Relaxed surfaces of Ba2P2GaLiH2 (P-4m2)

Miller indices refer to the conventional cell with roughly a = 4.1 Å, c = 9.5 Å. A slab's termination, or an adsorbate's site, needn't be the most stable one. Unless it was free, the lattice is the bulk crystal's, which may come from another functional.

A (102) slab (8 Ba, 4 Ga, 8 H, 4 Li and 8 P atoms), relaxed in r2SCAN with the first 16 atoms held:
32
Lattice="4.1262 0 0 0 12.6002 0 0 0 26.7133" pbc="T T F"
Li 0 0.895 11.018
H 0 7.195 11.018
Ba 0 4.62 11.517
P 0 11.083 11.657
P 2.063 1.957 11.938
Ba 2.063 8.419 12.079
H 2.063 5.844 12.577
Ga 2.063 12.144 12.577
H 0 4.493 14.136
Li 0 10.793 14.136
Ba 0 1.918 14.635
P 0 8.38 14.775
P 2.063 11.855 15.056
Ba 2.063 5.717 15.197
H 2.063 3.142 15.695
Ga 2.063 9.442 15.695
H 0 9.897 7.758
Li 0 3.67 7.919
P 0 1.285 8.525
Ba 0 7.303 8.51
Ba 2.063 11.284 8.784
P 2.063 4.722 8.902
Ga 2.063 2.347 9.383
H 2.063 8.597 9.432
Li 0 8.228 17.261
H 0 1.879 17.388
Ba 0 11.783 17.776
P 2.063 9.247 18.129
Ba 2.063 3.003 18.288
P 0 5.736 18.306
Ga 2.063 6.962 18.517
H 2.063 0.495 18.895

A (112) slab (10 Ba, 5 Ga, 10 H, 5 Li and 10 P atoms), relaxed in r2SCAN:
40
Lattice="5.8353 0 0 0 11.1675 0 0 0 26.7702" pbc="T T F"
P 1.194 4.465 7.971
Ba 4.486 10.461 8.124
H 5.712 8.324 8.306
H 3.065 8.443 8.349
Li 2.833 2.718 8.377
Ba 4.285 6.11 8.592
Ga 0.253 2.65 8.822
P 1.562 0.621 8.963
Ba 1.459 8.706 10.332
P 4.323 2.941 10.379
H 2.938 6.612 10.796
H 5.753 6.63 10.795
Li 0.034 1.012 10.981
Ga 2.926 1.01 10.977
Ba 1.439 4.563 11.343
P 4.403 10.239 11.405
P 1.466 1.463 12.945
Ba 4.365 7.232 12.921
H 2.97 5.069 13.385
H 5.774 5.069 13.385
Ga 0.041 10.653 13.385
Li 2.928 10.653 13.385
Ba 4.365 2.907 13.849
P 1.466 8.675 13.825
Ba 1.439 5.576 15.427
P 4.403 11.067 15.365
Li 0.034 9.126 15.789
Ga 2.926 9.129 15.794
H 2.938 3.527 15.974
H 5.753 3.508 15.976
Ba 1.459 1.433 16.439
P 4.323 7.197 16.391
P 1.562 9.517 17.807
Ga 0.253 7.488 17.948
Ba 4.285 4.029 18.178
H 3.065 1.696 18.421
Li 2.833 7.421 18.393
H 5.712 1.815 18.464
Ba 4.486 10.845 18.647
P 1.194 5.673 18.8

A (101) slab (6 Ba, 3 Ga, 6 H, 3 Li and 6 P atoms), relaxed in r2SCAN with the first 8 atoms held:
24
Lattice="4.1262 0 0 0 10.3773 0 0 0 26.3822" pbc="T T F"
P 0 0.618 11.686
Ga 2.063 1.907 12.245
H 0 7.096 12.245
Ba 2.063 8.582 12.888
Ba 0 4.79 13.494
Li 0 1.087 14.138
H 2.063 6.276 14.138
P 2.063 2.376 14.696
P 0 2.667 7.827
H 0 8.787 8.372
Ga 2.063 3.408 8.745
Ba 2.063 10.272 8.947
Ba 0 6.464 9.72
H 2.063 7.92 10.197
Li 0 2.779 10.435
P 2.063 4.104 10.989
P 0 9.238 15.442
Ga 2.063 0.254 16.011
H 0 5.508 16.061
Ba 2.063 6.919 16.667
Ba 0 3.158 17.453
Li 0 10.022 17.911
H 2.063 4.77 18.083
P 2.063 0.788 18.239

A (113) slab (10 Ba, 5 Ga, 10 H, 5 Li and 10 P atoms), relaxed in r2SCAN with the first 16 atoms held:
40
Lattice="5.8353 0 0 2.9177 12.9336 0 0 0 25.611" pbc="T T F"
P 4.377 12.536 11.021
Ga 2.918 10.515 11.144
Li 5.835 10.515 11.144
P 4.377 8.493 11.267
Ba 4.377 0.881 12.196
H 2.918 3.061 12.218
H 5.835 3.061 12.218
Ba 4.377 5.24 12.24
P 7.294 10.562 13.169
Li 2.918 8.54 13.292
Ga 5.835 8.54 13.292
P 7.294 6.519 13.415
Ba 4.377 11.84 14.344
H 2.918 1.086 14.366
H 5.835 1.086 14.366
Ba 1.459 3.266 14.388
H 5.774 7.074 7.837
Ba 4.303 5.007 7.949
H 3.018 7.166 7.927
Ba 4.467 9.264 8.162
P 4.14 1.631 8.771
Li 8.699 12.711 8.939
P 7.38 10.595 9.058
Ga 6.056 12.596 9.303
H 2.841 5.03 9.908
H 5.828 5.027 9.878
Ba 7.297 7.273 10.146
Ba 1.404 2.834 10.157
P 4.431 8.639 15.234
P 4.393 4.583 15.538
Ga 3.033 6.579 15.506
Li 5.876 6.662 15.482
H 5.945 11.823 16.356
H 2.835 11.916 16.428
Ba 7.359 9.757 16.573
Ba 4.316 1.193 16.671
Ga 6.194 4.672 17.18
P 1.631 6.656 17.412
P 1.249 2.69 17.625
Li 2.956 4.542 17.711
